Relaxed structures from a DFT study of Y in place of Hf at the 180° domain wall on (010) in polar orthorhombic (Pca21) Hf0.5Zr0.5O2

They can include metastable forms and reference structures, such as a clean host or a free molecule. Learned potentials proposed many of the starting structures, and made any amorphous part.

The defect with the wall at one place (Hf35O144YZr36, charge -1), relaxed in r2SCAN+rVV10:
216
Lattice="5.0629 5.2509 0 -5.0629 5.2509 0 -0.0001 0.0004 45.5355" pbc="T T T"
O 1.212 3.769 0
O -1.298 4.104 0.024
O 3.764 4.104 0.024
O -3.861 6.316 0.022
O 1.202 6.316 0.023
O 1.212 9.02 0.001
Hf 0 2.553 1.212
Zr -2.493 5.345 1.234
Zr 2.57 5.345 1.235
Hf 0 7.804 1.212
O 1.73 1.952 2.241
O 1.73 7.202 2.241
O -0.797 6.053 2.278
O 4.266 6.053 2.278
O -0.871 3.46 2.802
O -3.404 4.542 2.849
O 1.659 4.542 2.849
O -0.871 8.711 2.802
Zr -2.591 2.792 3.89
Zr 2.472 2.792 3.889
Hf -0.061 5.129 3.906
Hf -0.061 10.38 3.906
O -1.296 1.454 4.897
O -3.843 6.47 4.894
O 1.22 6.47 4.894
O -1.296 6.705 4.897
O 1.214 3.854 5.253
O -1.3 4.069 5.252
O 3.762 4.068 5.252
O 1.214 9.105 5.253
Hf -0.043 2.487 6.256
Zr -2.573 5.431 6.264
Zr 2.49 5.43 6.264
Hf -0.042 7.738 6.256
O 1.778 1.974 7.231
O 1.778 7.225 7.231
O -0.742 5.992 7.256
O 4.321 5.992 7.256
O -0.755 3.372 7.93
O -0.755 8.623 7.93
O -3.297 4.593 7.957
O 1.766 4.593 7.957
Zr -2.585 2.807 8.948
Zr 2.478 2.807 8.948
Hf -0.055 5.107 8.954
Hf -0.055 10.358 8.954
O -1.301 1.426 9.915
O -3.848 6.489 9.912
O 1.215 6.489 9.913
O -1.301 6.677 9.915
O 1.205 3.867 10.306
O -1.311 4.049 10.304
O 3.752 4.049 10.304
O 1.205 9.118 10.306
Hf -0.051 2.477 11.294
Zr -2.583 5.433 11.303
Zr 2.481 5.433 11.303
Hf -0.051 7.728 11.294
O 1.782 1.976 12.255
O -0.739 5.982 12.282
O 4.326 5.981 12.281
O 1.782 7.227 12.255
O -0.75 3.363 12.967
O -3.292 4.595 12.995
O 1.771 4.593 12.994
O -0.748 8.614 12.968
Zr -2.589 2.805 13.99
Zr 2.475 2.803 13.99
Hf -0.058 5.101 13.994
Hf -0.058 10.354 13.995
O -1.303 1.424 14.941
O -3.848 6.486 14.945
O 1.214 6.485 14.943
O -1.303 6.673 14.948
O 1.197 3.862 15.336
O -1.32 4.046 15.334
O 3.743 4.045 15.332
O 1.197 9.115 15.34
Hf -0.059 2.474 16.334
Zr -2.588 5.428 16.348
Zr 2.475 5.427 16.343
Hf -0.058 7.724 16.335
O 1.762 1.966 17.299
O -0.752 5.985 17.325
O 4.315 5.978 17.307
O 1.769 7.22 17.291
O -0.769 3.37 17.989
O -3.298 4.594 18.03
O 1.75 4.586 18.018
O -0.764 8.621 17.988
Zr -2.595 2.79 19.028
Zr 2.477 2.796 19.029
Hf -0.06 5.094 19.035
Hf -0.061 10.362 19.033
O -1.3 1.431 19.958
O -3.855 6.472 20.035
O 1.211 6.465 20.001
O -1.306 6.677 19.997
O 3.73 4.077 20.336
O 1.191 3.818 20.356
O -1.32 4.044 20.373
O 1.183 9.079 20.359
Hf -0.081 2.475 21.393
Zr -2.591 5.396 21.403
Zr 2.442 5.409 21.402
Hf -0.085 7.734 21.39
O -0.894 6.045 22.448
O 4.021 6.181 22.43
O 1.548 1.778 22.547
O 1.546 7.094 22.49
O -0.903 8.66 22.922
O -0.73 3.402 23.046
O -3.202 4.415 22.977
O 1.702 4.511 23.007
Zr -2.449 2.681 24.04
Y -4.974 5.258 24.043
Zr 2.575 2.731 24.082
Hf 0.026 5.192 24.07
O -1.231 6.716 25.236
O 1.237 3.759 25.275
O 3.768 4.123 25.327
O -1.25 4.177 25.32
O 1.249 6.396 25.3
O 1.315 8.934 25.314
O -1.301 1.505 25.396
O -3.758 6.518 25.478
Hf -0.036 2.723 26.513
Zr -2.615 5.143 26.524
Zr 2.467 5.167 26.499
Hf -0.059 7.962 26.468
O -1.773 3.316 27.581
O 0.752 4.474 27.589
O -1.783 8.541 27.562
O 0.722 9.731 27.575
O 0.771 7.077 28.12
O 0.735 1.846 28.196
O 3.292 5.94 28.2
O -1.759 5.957 28.179
Hf -0.018 0.132 29.197
Hf -0.014 5.385 29.185
Zr -2.554 7.72 29.181
Zr 2.516 7.708 29.174
O 1.238 3.814 30.226
O -1.275 4.034 30.222
O 3.783 4.031 30.225
O 1.237 9.06 30.215
O -1.307 1.401 30.591
O -3.852 6.435 30.598
O 1.206 6.438 30.576
O -1.305 6.655 30.579
Hf -0.029 2.765 31.544
Zr -2.56 5.075 31.547
Zr 2.498 5.079 31.549
Hf -0.03 8.017 31.542
O -1.847 3.283 32.559
O 0.674 4.503 32.588
O -1.847 8.536 32.559
O 0.675 9.752 32.586
O 0.657 1.888 33.264
O -1.859 5.902 33.285
O 3.202 5.899 33.289
O 0.662 7.136 33.257
Hf -0.035 0.143 34.242
Hf -0.035 5.395 34.243
Zr -2.568 7.693 34.232
Zr 2.496 7.692 34.233
O 1.227 3.822 35.248
O -1.288 4.008 35.245
O 3.774 4.008 35.246
O 1.227 9.072 35.247
O -1.307 1.386 35.635
O -3.854 6.443 35.633
O 1.209 6.444 35.632
O -1.307 6.638 35.634
Hf -0.033 2.764 36.585
Zr -2.566 5.067 36.589
Zr 2.497 5.067 36.589
Hf -0.033 8.016 36.585
O -1.85 3.282 37.595
O 0.671 4.497 37.622
O -1.85 8.533 37.595
O 0.672 9.747 37.622
O 0.65 1.881 38.292
O -1.87 5.899 38.318
O 3.193 5.898 38.318
O 0.65 7.132 38.292
Hf -0.051 0.134 39.282
Hf -0.051 5.385 39.282
Zr -2.584 7.693 39.274
Zr 2.479 7.693 39.274
O 1.211 3.802 40.301
O -1.304 4.019 40.3
O 3.759 4.019 40.3
O 1.211 9.053 40.301
O -1.319 1.406 40.655
O -3.865 6.413 40.652
O 1.198 6.413 40.652
O -1.319 6.657 40.655
Hf -0.032 2.742 41.633
Hf -0.032 7.992 41.633
Zr -2.566 5.08 41.65
Zr 2.497 5.08 41.65
O -1.737 3.34 42.71
O -1.737 8.591 42.711
O 0.793 4.398 42.76
O 0.793 9.649 42.76
O 0.7 1.811 43.266
O -1.826 5.925 43.304
O 3.237 5.925 43.305
O 0.7 7.062 43.266
Zr 2.387 2.53 44.301
Hf -0.105 5.317 44.326
Hf 4.958 5.317 44.326
Zr 2.387 7.781 44.301
O -1.315 1.558 45.524
O -1.315 6.809 45.524

The defect with the wall at one place (Hf35O144YZr36, charge -1), relaxed in r2SCAN+rVV10:
216
Lattice="5.0629 5.2509 0 -5.0629 5.2509 0 -0.0001 0.0004 45.5355" pbc="T T T"
O 1.217 3.768 -0.002
O -1.292 4.104 0.028
O 3.771 4.104 0.028
O -3.858 6.315 0.024
O 1.205 6.315 0.024
O 1.217 9.019 -0.002
Hf 0.002 2.556 1.211
Zr -2.488 5.347 1.234
Zr 2.575 5.347 1.234
Hf 0.002 7.806 1.211
O 1.732 1.956 2.241
O 1.732 7.207 2.241
O -0.796 6.06 2.279
O 4.267 6.06 2.279
O -0.87 3.467 2.801
O -3.404 4.547 2.848
O 1.659 4.548 2.848
O -0.87 8.718 2.801
Zr -2.59 2.799 3.888
Zr 2.473 2.799 3.888
Hf -0.06 5.135 3.906
Hf -0.06 10.386 3.906
O -1.297 1.462 4.897
O -3.844 6.477 4.894
O 1.219 6.477 4.894
O -1.297 6.713 4.897
O 1.214 3.861 5.253
O -1.301 4.077 5.252
O 3.762 4.077 5.252
O 1.214 9.112 5.253
Hf -0.044 2.496 6.256
Zr -2.574 5.439 6.263
Zr 2.489 5.439 6.263
Hf -0.044 7.747 6.256
O 1.776 1.983 7.23
O 1.776 7.234 7.231
O -0.745 6.002 7.256
O 4.318 6.002 7.256
O -0.758 3.382 7.93
O -0.758 8.633 7.93
O -3.301 4.604 7.957
O 1.762 4.604 7.957
Zr -2.59 2.818 8.947
Zr 2.473 2.818 8.947
Hf -0.059 5.117 8.954
Hf -0.059 10.368 8.954
O -1.306 1.438 9.914
O -3.853 6.501 9.912
O 1.21 6.501 9.913
O -1.306 6.688 9.914
O 1.2 3.878 10.305
O -1.316 4.061 10.304
O 3.747 4.06 10.304
O 1.2 9.13 10.306
Hf -0.057 2.489 11.294
Zr -2.588 5.446 11.302
Zr 2.475 5.446 11.302
Hf -0.057 7.74 11.294
O 1.777 1.99 12.252
O -0.745 5.995 12.28
O 4.32 5.994 12.279
O 1.777 7.24 12.254
O -0.757 3.376 12.968
O -3.3 4.609 12.995
O 1.764 4.608 12.994
O -0.755 8.626 12.969
Zr -2.6 2.821 13.989
Zr 2.464 2.819 13.989
Hf -0.068 5.115 13.994
Hf -0.068 10.367 13.995
O 1.203 1.253 14.938
O -1.315 1.436 14.938
O 1.202 6.503 14.939
O -1.314 6.685 14.944
O 1.186 3.882 15.337
O -1.331 4.059 15.335
O 3.732 4.056 15.334
O 1.186 9.134 15.341
Hf -0.068 2.487 16.332
Zr -2.599 5.448 16.344
Zr 2.466 5.447 16.34
Hf -0.068 7.738 16.332
O 1.77 1.995 17.279
O -0.752 5.994 17.314
O 4.323 5.982 17.291
O 1.772 7.244 17.277
O -0.772 3.381 17.995
O -3.309 4.618 18.036
O 1.749 4.61 18.026
O -0.764 8.626 18
Zr -2.624 2.823 19.026
Zr 2.451 2.82 19.029
Hf -0.082 5.107 19.035
Hf -0.089 10.371 19.035
O -1.341 1.43 19.909
O 1.182 1.266 19.98
O 1.181 6.512 19.967
O -1.336 6.673 19.979
O 1.175 3.878 20.373
O -1.342 4.033 20.38
O 3.711 4.048 20.356
O 1.168 9.143 20.39
Hf -0.089 2.472 21.359
Zr -2.599 5.444 21.378
Zr 2.44 5.454 21.374
Hf -0.086 7.731 21.374
O 4.221 6.02 22.239
O -0.733 5.947 22.326
O 1.706 1.927 22.383
O 1.727 7.228 22.353
O -0.831 8.548 23.019
O -0.692 3.319 23.1
O -3.141 4.561 23.077
O 1.776 4.601 23.093
Y -0.039 10.407 24.049
Zr -2.568 2.809 24.076
Zr 2.469 2.816 24.088
Hf -0.057 5.115 24.064
O 1.209 6.488 25.076
O -1.284 6.668 25.059
O 1.268 1.316 25.178
O -1.337 1.495 25.175
O 1.192 3.891 25.448
O -1.29 4.099 25.44
O 3.712 4.006 25.516
O 1.262 9.073 25.489
Hf -0.049 2.525 26.44
Zr -2.582 5.422 26.447
Zr 2.472 5.429 26.438
Hf -0.065 7.76 26.407
O 1.584 1.869 27.607
O -0.925 6.138 27.587
O 4.133 6.134 27.615
O 1.594 7.12 27.556
O -0.789 3.474 28.062
O -3.3 4.558 28.117
O 1.748 4.55 28.099
O -0.748 8.7 28.084
Zr -2.442 2.707 29.074
Hf -5.004 5.194 29.108
Hf 0.05 5.192 29.105
Zr -2.42 7.971 29.08
O 1.289 3.682 30.334
O 1.291 8.927 30.342
O -1.311 1.489 30.373
O -1.223 4.182 30.371
O 3.84 4.191 30.376
O -3.866 6.376 30.427
O 1.202 6.379 30.397
O -1.305 6.731 30.369
Hf -0.045 2.69 31.534
Hf -0.05 7.944 31.538
Zr -2.613 5.14 31.556
Zr 2.446 5.149 31.554
O -1.776 3.289 32.597
O 0.749 4.438 32.631
O -1.78 8.54 32.593
O 0.75 9.685 32.637
O 0.775 1.798 33.178
O -1.747 5.938 33.214
O 3.316 5.936 33.215
O 0.782 7.044 33.167
Hf -0.01 0.11 34.233
Hf -0.011 5.359 34.231
Zr -2.546 7.699 34.213
Zr 2.519 7.699 34.213
O 1.238 3.785 35.258
O -1.278 4.017 35.255
O 3.785 4.017 35.255
O 1.239 9.035 35.259
O -1.3 1.389 35.612
O -3.847 6.415 35.613
O 1.216 6.414 35.609
O -1.299 6.64 35.61
Hf -0.026 2.745 36.585
Zr -2.559 5.061 36.59
Zr 2.504 5.061 36.59
Hf -0.026 7.996 36.585
O -1.829 3.275 37.602
O 0.692 4.479 37.628
O -1.83 8.526 37.601
O 0.692 9.729 37.629
O 0.674 1.861 38.283
O -1.847 5.894 38.309
O 3.216 5.893 38.309
O 0.675 7.112 38.282
Hf -0.039 0.12 39.279
Hf -0.039 5.371 39.279
Zr -2.572 7.685 39.271
Zr 2.491 7.684 39.271
O 1.221 3.789 40.303
O -1.294 4.013 40.301
O 3.769 4.013 40.301
O 1.221 9.04 40.303
O -3.856 6.401 40.65
O 1.207 6.401 40.65
O -1.31 1.398 40.653
O -1.31 6.649 40.652
Hf -0.024 2.732 41.633
Hf -0.024 7.983 41.633
Zr -2.557 5.072 41.651
Zr 2.506 5.072 41.651
O -1.725 3.334 42.713
O -1.725 8.585 42.713
O 0.805 4.387 42.763
O 0.805 9.638 42.763
O 0.71 1.801 43.263
O -1.818 5.919 43.304
O 3.245 5.919 43.304
O 0.71 7.052 43.263
Zr 2.391 2.527 44.299
Hf -0.096 5.312 44.325
Hf 4.966 5.312 44.325
Zr 2.391 7.778 44.299
O -1.31 1.558 45.522
O -1.31 6.809 45.522
